Relaxed surfaces of BaMg2O3 (Cmc21)

Miller indices refer to the conventional cell with roughly a = 10.8 Å, b = 6.2 Å, c = 5.6 Å. A slab's termination, or an adsorbate's site, needn't be the most stable one. Unless it was free, the lattice is the bulk crystal's, which may come from another functional.

A (110) slab with H added as an adsorbate (Ba4HMg8O12, net moment 1 μB), relaxed in r2SCAN with the first 14 atoms held:
25
Lattice="5.5728 0 0 0 6.1466 0 0 0 24.7037" pbc="T T F"
O 3.486 1.339 6.689
Ba 2.774 5.101 6.689
Mg 5.351 1.14 6.914
O 0.269 5.473 7.226
O 0.752 2.353 8.009
Mg 2.682 2.089 8.311
Mg 5.506 4.039 8.54
O 3.533 3.84 8.785
O 2.845 0.781 9.814
Ba 0.022 0.883 10.105
Mg 2.703 4.973 10.197
O 0.766 4.557 10.273
O 3.552 4.594 11.931
Mg 5.489 4.179 12.007
Ba 2.807 2.126 12.204
O 0.076 2.225 12.415
O 0.742 5.294 13.442
Mg 2.707 5.073 13.655
Mg 5.46 0.876 13.81
O 3.587 0.558 14.254
O 3.092 3.533 14.814
O 0.783 1.561 15.5
Mg 2.795 1.763 15.561
Ba 5.396 4.169 15.571
H 0.291 1.305 16.299
